Relaxed structures from a DFT study of MoOCl4 adsorbed on bare Ru(0001)

They can include metastable forms and reference structures, such as a clean host or a free molecule. Learned potentials proposed many of the starting structures, and made any amorphous part.

A slab (Cl4MoORu64), relaxed in r2SCAN+rVV10 with the first 32 atoms held:
70
Lattice="10.788 0 0 -5.394 9.3427 0 0 0 27" pbc="T T F"
Ru 0 1.557 5
Ru 2.697 1.557 5
Ru 5.394 1.557 5
Ru 8.091 1.557 5
Ru -1.349 3.893 5
Ru 1.349 3.893 5
Ru 4.045 3.893 5
Ru 6.743 3.893 5
Ru -2.697 6.229 5
Ru 0 6.229 5
Ru 2.697 6.229 5
Ru 5.394 6.229 5
Ru -4.045 8.564 5
Ru -1.349 8.564 5
Ru 1.349 8.564 5
Ru 4.045 8.564 5
Ru 1.349 0.779 7.126
Ru 4.045 0.779 7.126
Ru 6.743 0.779 7.126
Ru 9.44 0.779 7.126
Ru 0 3.114 7.126
Ru 2.697 3.114 7.126
Ru 5.394 3.114 7.126
Ru 8.091 3.114 7.126
Ru -1.349 5.45 7.126
Ru 1.349 5.45 7.126
Ru 4.045 5.45 7.126
Ru 6.743 5.45 7.126
Ru -2.697 7.786 7.126
Ru 0 7.786 7.126
Ru 2.697 7.786 7.126
Ru 5.394 7.786 7.126
Ru 2.704 1.53 9.211
Ru 0.01 1.557 9.247
Ru 5.401 1.554 9.226
Ru 8.105 1.555 9.241
Ru -1.345 3.897 9.246
Ru 1.345 3.896 9.233
Ru 0 6.229 9.244
Ru 5.399 6.234 9.237
Ru 1.363 8.555 9.247
Ru 4.054 8.552 9.244
Ru 4.056 3.901 9.264
Ru 6.745 3.893 9.252
Ru -2.693 6.225 9.263
Ru 2.708 6.216 9.269
Ru -4.045 8.562 9.271
Ru -1.346 8.561 9.253
Ru 9.424 0.745 11.278
Ru 1.339 0.812 11.319
Ru 4.063 0.783 11.308
Ru 6.761 0.77 11.31
Ru -0.031 3.071 11.309
Ru 2.731 3.118 11.278
Ru 5.427 3.08 11.316
Ru 8.117 3.142 11.276
Ru -1.374 5.469 11.283
Ru 1.306 5.49 11.342
Ru 6.772 5.461 11.29
Ru -2.692 7.768 11.293
Ru -0.009 7.767 11.277
Ru 2.7 7.814 11.283
Ru 5.404 7.797 11.29
Ru 4.066 5.47 11.418
Cl 5.479 1.482 13.229
Cl 0.877 2.26 13.436
O 1.35 5.311 13.417
Mo 2.677 4.175 13.497
Cl 4.428 5.767 13.772
Cl 3.374 3.055 15.383

A slab (Cl4MoORu64), relaxed in r2SCAN+rVV10 with the first 32 atoms held:
70
Lattice="10.788 0 0 -5.394 9.3427 0 0 0 27" pbc="T T F"
Ru 0 1.557 5
Ru 2.697 1.557 5
Ru 5.394 1.557 5
Ru 8.091 1.557 5
Ru -1.349 3.893 5
Ru 1.349 3.893 5
Ru 4.045 3.893 5
Ru 6.743 3.893 5
Ru -2.697 6.229 5
Ru 0 6.229 5
Ru 2.697 6.229 5
Ru 5.394 6.229 5
Ru -4.045 8.564 5
Ru -1.349 8.564 5
Ru 1.349 8.564 5
Ru 4.045 8.564 5
Ru 1.349 0.779 7.126
Ru 4.045 0.779 7.126
Ru 6.743 0.779 7.126
Ru 9.44 0.779 7.126
Ru 0 3.114 7.126
Ru 2.697 3.114 7.126
Ru 5.394 3.114 7.126
Ru 8.091 3.114 7.126
Ru -1.349 5.45 7.126
Ru 1.349 5.45 7.126
Ru 4.045 5.45 7.126
Ru 6.743 5.45 7.126
Ru -2.697 7.786 7.126
Ru 0 7.786 7.126
Ru 2.697 7.786 7.126
Ru 5.394 7.786 7.126
Ru 5.402 1.543 9.245
Ru 2.695 1.558 9.213
Ru 8.11 1.554 9.225
Ru 4.048 3.882 9.228
Ru 6.745 3.877 9.248
Ru -2.69 6.224 9.225
Ru 2.704 6.234 9.246
Ru 5.396 6.227 9.247
Ru 4.045 8.564 9.246
Ru 0.004 1.548 9.256
Ru -1.337 3.887 9.262
Ru 1.358 3.884 9.254
Ru 0.009 6.207 9.256
Ru -4.027 8.569 9.255
Ru -1.344 8.565 9.251
Ru 1.354 8.567 9.265
Ru 1.358 0.783 11.286
Ru 9.464 0.773 11.284
Ru 0.005 3.095 11.288
Ru 2.709 3.11 11.323
Ru 5.363 3.139 11.301
Ru 8.129 3.088 11.277
Ru -1.347 5.435 11.306
Ru 1.347 5.441 11.275
Ru 4.039 5.466 11.305
Ru 6.769 5.453 11.281
Ru 0.03 7.735 11.325
Ru -2.715 7.765 11.32
Ru 2.734 7.775 11.281
Ru 5.372 7.815 11.276
Ru 4.015 0.765 11.378
Ru 6.792 0.789 11.393
Cl 4.066 3.998 13.236
Cl -2.735 6.166 13.234
Mo 5.033 0.278 13.431
O -0.096 7.89 13.414
Cl 7.123 1.375 13.741
Cl 3.852 1.098 15.199

A slab (Cl4MoORu64), relaxed in r2SCAN+rVV10 with the first 32 atoms held:
70
Lattice="10.788 0 0 -5.394 9.3427 0 0 0 27" pbc="T T F"
Ru 0 1.557 5
Ru 2.697 1.557 5
Ru 5.394 1.557 5
Ru 8.091 1.557 5
Ru -1.349 3.893 5
Ru 1.349 3.893 5
Ru 4.045 3.893 5
Ru 6.743 3.893 5
Ru -2.697 6.229 5
Ru 0 6.229 5
Ru 2.697 6.229 5
Ru 5.394 6.229 5
Ru -4.045 8.564 5
Ru -1.349 8.564 5
Ru 1.349 8.564 5
Ru 4.045 8.564 5
Ru 1.349 0.779 7.126
Ru 4.045 0.779 7.126
Ru 6.743 0.779 7.126
Ru 9.44 0.779 7.126
Ru 0 3.114 7.126
Ru 2.697 3.114 7.126
Ru 5.394 3.114 7.126
Ru 8.091 3.114 7.126
Ru -1.349 5.45 7.126
Ru 1.349 5.45 7.126
Ru 4.045 5.45 7.126
Ru 6.743 5.45 7.126
Ru -2.697 7.786 7.126
Ru 0 7.786 7.126
Ru 2.697 7.786 7.126
Ru 5.394 7.786 7.126
Ru 8.092 1.563 9.242
Ru 1.353 3.889 9.249
Ru 6.756 3.874 9.24
Ru 0.014 6.223 9.249
Ru 5.395 6.222 9.21
Ru -1.338 8.568 9.245
Ru 4.05 8.558 9.215
Ru 0.02 1.548 9.271
Ru 2.7 1.543 9.257
Ru 5.387 1.556 9.255
Ru -1.336 3.885 9.255
Ru 4.045 3.898 9.265
Ru -2.685 6.227 9.253
Ru 2.707 6.218 9.268
Ru -4.043 8.559 9.253
Ru 1.349 8.554 9.252
Ru 4.07 0.79 11.291
Ru 6.739 0.771 11.301
Ru 9.402 0.787 11.295
Ru -0.009 3.144 11.292
Ru 2.715 3.116 11.288
Ru 5.381 3.081 11.277
Ru 8.115 3.138 11.281
Ru -1.317 5.426 11.286
Ru 1.335 5.429 11.298
Ru 6.74 5.414 11.287
Ru 4.086 5.469 11.333
Ru -2.635 7.758 11.333
Ru -0.007 7.762 11.282
Ru 2.691 7.797 11.308
Ru 5.358 7.785 11.311
Ru 1.363 0.827 11.401
Cl 7.999 0.045 13.232
Cl 5.605 5.529 13.44
O -2.819 7.624 13.391
Mo -4.49 8.162 13.483
Cl 1.304 1.135 13.79
Cl 4.966 8.093 15.354

A slab (Cl4MoORu64), relaxed in r2SCAN+rVV10 with the first 32 atoms held:
70
Lattice="10.788 0 0 -5.394 9.3427 0 0 0 27" pbc="T T F"
Ru 0 1.557 5
Ru 2.697 1.557 5
Ru 5.394 1.557 5
Ru 8.091 1.557 5
Ru -1.349 3.893 5
Ru 1.349 3.893 5
Ru 4.045 3.893 5
Ru 6.743 3.893 5
Ru -2.697 6.229 5
Ru 0 6.229 5
Ru 2.697 6.229 5
Ru 5.394 6.229 5
Ru -4.045 8.564 5
Ru -1.349 8.564 5
Ru 1.349 8.564 5
Ru 4.045 8.564 5
Ru 1.349 0.779 7.126
Ru 4.045 0.779 7.126
Ru 6.743 0.779 7.126
Ru 9.44 0.779 7.126
Ru 0 3.114 7.126
Ru 2.697 3.114 7.126
Ru 5.394 3.114 7.126
Ru 8.091 3.114 7.126
Ru -1.349 5.45 7.126
Ru 1.349 5.45 7.126
Ru 4.045 5.45 7.126
Ru 6.743 5.45 7.126
Ru -2.697 7.786 7.126
Ru 0 7.786 7.126
Ru 2.697 7.786 7.126
Ru 5.394 7.786 7.126
Ru 0.004 1.548 9.238
Ru 5.409 1.548 9.246
Ru -1.34 3.891 9.207
Ru 1.35 3.887 9.249
Ru 4.062 3.897 9.216
Ru 6.746 3.882 9.244
Ru -1.335 8.561 9.25
Ru 8.109 1.549 9.253
Ru 2.692 1.556 9.25
Ru -2.687 6.239 9.252
Ru 0.017 6.224 9.263
Ru 2.706 6.228 9.267
Ru 5.393 6.242 9.257
Ru -4.04 8.557 9.254
Ru 1.355 8.557 9.254
Ru 4.057 8.567 9.263
Ru 4.074 0.749 11.275
Ru 6.752 0.752 11.289
Ru 9.418 0.753 11.306
Ru 2.763 3.124 11.286
Ru 5.382 3.099 11.284
Ru 8.094 3.124 11.298
Ru -1.369 5.448 11.29
Ru 1.352 5.473 11.35
Ru 4.062 5.457 11.308
Ru 6.771 5.467 11.282
Ru -2.673 7.811 11.276
Ru 0.002 7.814 11.291
Ru 2.712 7.807 11.293
Ru 5.382 7.794 11.295
Ru 1.367 0.753 11.357
Ru -0.044 3.093 11.357
Cl 4.12 3.845 13.239
Cl 8.012 4.723 13.228
Mo 0.615 2.997 13.575
Cl 1.751 0.931 13.825
Cl 1.17 5.272 13.864
O -0.782 2.721 14.457

A slab (Cl4MoORu64), relaxed in r2SCAN+rVV10 with the first 32 atoms held:
70
Lattice="10.788 0 0 -5.394 9.3427 0 0 0 27" pbc="T T F"
Ru 0 1.557 5
Ru 2.697 1.557 5
Ru 5.394 1.557 5
Ru 8.091 1.557 5
Ru -1.349 3.893 5
Ru 1.349 3.893 5
Ru 4.045 3.893 5
Ru 6.743 3.893 5
Ru -2.697 6.229 5
Ru 0 6.229 5
Ru 2.697 6.229 5
Ru 5.394 6.229 5
Ru -4.045 8.564 5
Ru -1.349 8.564 5
Ru 1.349 8.564 5
Ru 4.045 8.564 5
Ru 1.349 0.779 7.126
Ru 4.045 0.779 7.126
Ru 6.743 0.779 7.126
Ru 9.44 0.779 7.126
Ru 0 3.114 7.126
Ru 2.697 3.114 7.126
Ru 5.394 3.114 7.126
Ru 8.091 3.114 7.126
Ru -1.349 5.45 7.126
Ru 1.349 5.45 7.126
Ru 4.045 5.45 7.126
Ru 6.743 5.45 7.126
Ru -2.697 7.786 7.126
Ru 0 7.786 7.126
Ru 2.697 7.786 7.126
Ru 5.394 7.786 7.126
Ru 2.712 1.561 9.243
Ru 8.101 1.561 9.239
Ru -1.342 3.881 9.245
Ru 1.346 3.883 9.246
Ru -2.692 6.23 9.247
Ru 0 6.223 9.242
Ru 2.703 6.225 9.226
Ru 5.4 6.202 9.212
Ru -4.027 8.567 9.232
Ru -1.337 8.569 9.248
Ru 0.008 1.548 9.269
Ru 5.407 1.553 9.265
Ru 4.057 3.889 9.252
Ru 6.755 3.891 9.272
Ru 1.362 8.563 9.251
Ru 4.046 8.572 9.262
Ru 1.402 0.818 11.34
Ru 4.081 0.799 11.284
Ru 6.718 0.791 11.292
Ru 0.003 3.143 11.287
Ru 2.711 3.1 11.278
Ru 5.397 3.095 11.293
Ru 8.088 3.124 11.289
Ru -1.332 5.42 11.277
Ru 1.335 5.437 11.31
Ru 4.033 5.455 11.308
Ru 6.759 5.482 11.319
Ru -2.664 7.748 11.307
Ru 2.672 7.747 11.316
Ru -0.012 7.81 11.274
Ru 5.371 7.787 11.275
Ru 9.426 0.798 11.408
Cl 2.619 6.149 13.232
O 1.361 0.636 13.412
Cl -3.535 6.92 13.445
Mo 5.452 8.814 13.498
Cl 9.068 1.038 13.768
Cl 4.752 7.688 15.381

A slab (Cl4MoORu64), relaxed in r2SCAN+rVV10 with the first 32 atoms held:
70
Lattice="10.788 0 0 -5.394 9.3427 0 0 0 27" pbc="T T F"
Ru 0 1.557 5
Ru 2.697 1.557 5
Ru 5.394 1.557 5
Ru 8.091 1.557 5
Ru -1.349 3.893 5
Ru 1.349 3.893 5
Ru 4.045 3.893 5
Ru 6.743 3.893 5
Ru -2.697 6.229 5
Ru 0 6.229 5
Ru 2.697 6.229 5
Ru 5.394 6.229 5
Ru -4.045 8.564 5
Ru -1.349 8.564 5
Ru 1.349 8.564 5
Ru 4.045 8.564 5
Ru 1.349 0.779 7.126
Ru 4.045 0.779 7.126
Ru 6.743 0.779 7.126
Ru 9.44 0.779 7.126
Ru 0 3.114 7.126
Ru 2.697 3.114 7.126
Ru 5.394 3.114 7.126
Ru 8.091 3.114 7.126
Ru -1.349 5.45 7.126
Ru 1.349 5.45 7.126
Ru 4.045 5.45 7.126
Ru 6.743 5.45 7.126
Ru -2.697 7.786 7.126
Ru 0 7.786 7.126
Ru 2.697 7.786 7.126
Ru 5.394 7.786 7.126
Ru 0.002 1.536 9.226
Ru 2.708 1.552 9.24
Ru 5.394 1.554 9.249
Ru 8.107 1.557 9.234
Ru -2.697 6.229 9.198
Ru 0.01 6.213 9.241
Ru 2.72 6.228 9.246
Ru 5.393 6.218 9.25
Ru -4.037 8.558 9.244
Ru 1.352 8.555 9.249
Ru -1.338 3.892 9.266
Ru 1.341 3.894 9.268
Ru 4.057 3.896 9.252
Ru 6.763 3.886 9.27
Ru -1.339 8.554 9.251
Ru 4.045 8.563 9.253
Ru 1.361 0.797 11.271
Ru 4.076 0.775 11.276
Ru 6.736 0.774 11.309
Ru 9.413 0.775 11.306
Ru 2.736 3.089 11.306
Ru 5.375 3.115 11.278
Ru 8.081 3.077 11.339
Ru 4.04 5.431 11.281
Ru 6.731 5.466 11.3
Ru -2.7 7.779 11.307
Ru -0.001 7.803 11.286
Ru 2.696 7.767 11.269
Ru 5.402 7.761 11.291
Ru 0.047 3.066 11.423
Ru -1.368 5.532 11.371
Ru 1.393 5.501 11.353
Cl 8.047 1.46 13.242
Cl 6.69 7.046 13.23
Cl 1.44 2.229 13.266
Mo -0.544 4.697 13.302
O 1.054 5.466 13.407
Cl -1.958 4.433 15.066

A slab (Cl4MoORu64), relaxed in r2SCAN+rVV10 with the first 32 atoms held:
70
Lattice="10.788 0 0 -5.394 9.3427 0 0 0 27" pbc="T T F"
Ru 0 1.557 5
Ru 2.697 1.557 5
Ru 5.394 1.557 5
Ru 8.091 1.557 5
Ru -1.349 3.893 5
Ru 1.349 3.893 5
Ru 4.045 3.893 5
Ru 6.743 3.893 5
Ru -2.697 6.229 5
Ru 0 6.229 5
Ru 2.697 6.229 5
Ru 5.394 6.229 5
Ru -4.045 8.564 5
Ru -1.349 8.564 5
Ru 1.349 8.564 5
Ru 4.045 8.564 5
Ru 1.349 0.779 7.126
Ru 4.045 0.779 7.126
Ru 6.743 0.779 7.126
Ru 9.44 0.779 7.126
Ru 0 3.114 7.126
Ru 2.697 3.114 7.126
Ru 5.394 3.114 7.126
Ru 8.091 3.114 7.126
Ru -1.349 5.45 7.126
Ru 1.349 5.45 7.126
Ru 4.045 5.45 7.126
Ru 6.743 5.45 7.126
Ru -2.697 7.786 7.126
Ru 0 7.786 7.126
Ru 2.697 7.786 7.126
Ru 5.394 7.786 7.126
Ru 2.7 1.549 9.241
Ru 8.106 1.561 9.211
Ru 1.346 3.89 9.248
Ru 2.698 6.228 9.245
Ru 5.411 6.222 9.248
Ru -4.043 8.558 9.24
Ru 1.334 8.553 9.239
Ru 4.05 8.564 9.217
Ru 5.395 1.55 9.269
Ru 0.005 1.563 9.253
Ru -1.331 3.899 9.255
Ru 4.056 3.881 9.252
Ru 6.743 3.891 9.254
Ru -2.69 6.213 9.255
Ru -0.002 6.222 9.252
Ru -1.33 8.566 9.267
Ru 1.362 0.78 11.279
Ru 6.819 0.759 11.346
Ru 9.433 0.771 11.309
Ru -0.027 3.117 11.288
Ru 2.679 3.145 11.288
Ru 8.126 3.137 11.278
Ru 5.43 3.185 11.332
Ru -1.353 5.444 11.288
Ru 1.35 5.442 11.304
Ru 4.038 5.429 11.278
Ru 6.77 5.451 11.284
Ru -2.702 7.764 11.309
Ru 0.015 7.752 11.31
Ru 2.706 7.813 11.297
Ru 5.373 7.778 11.287
Ru 3.975 0.718 11.432
Cl 2.699 4.669 13.227
Cl 4.087 8.527 13.237
Mo 5.617 1.202 13.252
Cl -2.873 9.283 13.268
O 5.624 2.98 13.386
Cl 0.41 8.93 14.852

A slab (Cl4MoORu64), relaxed in rev-vdW-DF2 with the first 32 atoms held:
70
Lattice="10.8452 0 0 -5.4226 9.3922 0 0 0 27.1431" pbc="T T F"
Ru 0 1.565 5.026
Ru 2.711 1.565 5.026
Ru 5.423 1.565 5.026
Ru 8.134 1.565 5.026
Ru -1.356 3.914 5.026
Ru 1.356 3.914 5.026
Ru 4.066 3.914 5.026
Ru 6.779 3.914 5.026
Ru -2.711 6.262 5.026
Ru 0 6.262 5.026
Ru 2.711 6.262 5.026
Ru 5.423 6.262 5.026
Ru -4.066 8.609 5.026
Ru -1.356 8.609 5.026
Ru 1.356 8.609 5.026
Ru 4.066 8.609 5.026
Ru 1.356 0.783 7.164
Ru 4.066 0.783 7.164
Ru 6.779 0.783 7.164
Ru 9.49 0.783 7.164
Ru 0 3.131 7.164
Ru 2.711 3.131 7.164
Ru 5.423 3.131 7.164
Ru 8.134 3.131 7.164
Ru -1.356 5.479 7.164
Ru 1.356 5.479 7.164
Ru 4.066 5.479 7.164
Ru 6.779 5.479 7.164
Ru -2.711 7.827 7.164
Ru 0 7.827 7.164
Ru 2.711 7.827 7.164
Ru 5.423 7.827 7.164
Ru 0.004 1.571 9.3
Ru 2.714 1.558 9.289
Ru 5.422 1.558 9.32
Ru 8.148 1.569 9.259
Ru -1.339 3.919 9.301
Ru 1.352 3.91 9.296
Ru 4.077 3.903 9.3
Ru 6.778 3.913 9.302
Ru -2.706 6.246 9.302
Ru -0.002 6.258 9.298
Ru 2.713 6.262 9.293
Ru 5.439 6.256 9.296
Ru -4.066 8.604 9.288
Ru -1.338 8.611 9.314
Ru 1.34 8.599 9.287
Ru 4.071 8.609 9.265
Ru 1.367 0.787 11.341
Ru -0.029 3.132 11.349
Ru 8.171 3.154 11.338
Ru -1.359 5.474 11.348
Ru 4.062 5.46 11.34
Ru 6.804 5.482 11.344
Ru 6.856 0.763 11.404
Ru 9.483 0.779 11.369
Ru 2.692 3.16 11.351
Ru 5.458 3.201 11.395
Ru 1.353 5.473 11.365
Ru -2.717 7.802 11.37
Ru 0.016 7.795 11.371
Ru 5.404 7.817 11.35
Ru 2.716 7.854 11.358
Ru 3.999 0.725 11.488
Mo 5.641 1.204 13.324
Cl 2.714 4.697 13.283
Cl 4.102 8.576 13.293
Cl -2.895 9.32 13.324
O 5.639 2.992 13.453
Cl 0.414 8.994 14.94

A slab (Cl4MoORu64), relaxed in vdW-DF2 with the first 32 atoms held:
70
Lattice="11.1785 0 0 -5.5893 9.6809 0 0 0 27.9774" pbc="T T F"
Ru 0 1.613 5.181
Ru 2.795 1.613 5.181
Ru 5.589 1.613 5.181
Ru 8.384 1.613 5.181
Ru -1.398 4.034 5.181
Ru 1.398 4.034 5.181
Ru 4.191 4.034 5.181
Ru 6.987 4.034 5.181
Ru -2.795 6.455 5.181
Ru 0 6.455 5.181
Ru 2.795 6.455 5.181
Ru 5.589 6.455 5.181
Ru -4.191 8.874 5.181
Ru -1.398 8.874 5.181
Ru 1.398 8.874 5.181
Ru 4.191 8.874 5.181
Ru 1.398 0.807 7.384
Ru 4.191 0.807 7.384
Ru 6.987 0.807 7.384
Ru 9.782 0.807 7.384
Ru 0 3.227 7.384
Ru 2.795 3.227 7.384
Ru 5.589 3.227 7.384
Ru 8.384 3.227 7.384
Ru -1.398 5.647 7.384
Ru 1.398 5.647 7.384
Ru 4.191 5.647 7.384
Ru 6.987 5.647 7.384
Ru -2.795 8.068 7.384
Ru 0 8.068 7.384
Ru 2.795 8.068 7.384
Ru 5.589 8.068 7.384
Ru 8.399 1.618 9.541
Ru 4.195 8.875 9.549
Ru 0.004 1.619 9.591
Ru 2.796 1.607 9.575
Ru 5.587 1.602 9.621
Ru -1.38 4.04 9.584
Ru 1.392 4.032 9.578
Ru 4.204 4.024 9.585
Ru 6.986 4.035 9.585
Ru -2.788 6.441 9.59
Ru 0 6.447 9.584
Ru 5.605 6.448 9.585
Ru 2.795 6.455 9.58
Ru -4.19 8.868 9.575
Ru -1.379 8.878 9.601
Ru 1.38 8.865 9.572
Ru 1.412 0.812 11.685
Ru 9.77 0.804 11.714
Ru -0.032 3.229 11.691
Ru 2.774 3.255 11.688
Ru 5.628 3.308 11.737
Ru 8.426 3.253 11.676
Ru -1.4 5.643 11.693
Ru 1.389 5.643 11.71
Ru 4.191 5.627 11.681
Ru 7.016 5.649 11.688
Ru -2.801 8.038 11.715
Ru 0.016 8.027 11.71
Ru 2.797 8.098 11.698
Ru 5.567 8.056 11.689
Ru 4.125 0.745 11.848
Ru 7.072 0.784 11.771
Mo 5.811 1.236 13.729
Cl 2.786 4.839 13.732
Cl 4.242 8.818 13.749
Cl -3.05 9.588 13.796
O 5.8 3.042 13.857
Cl 0.439 9.342 15.422
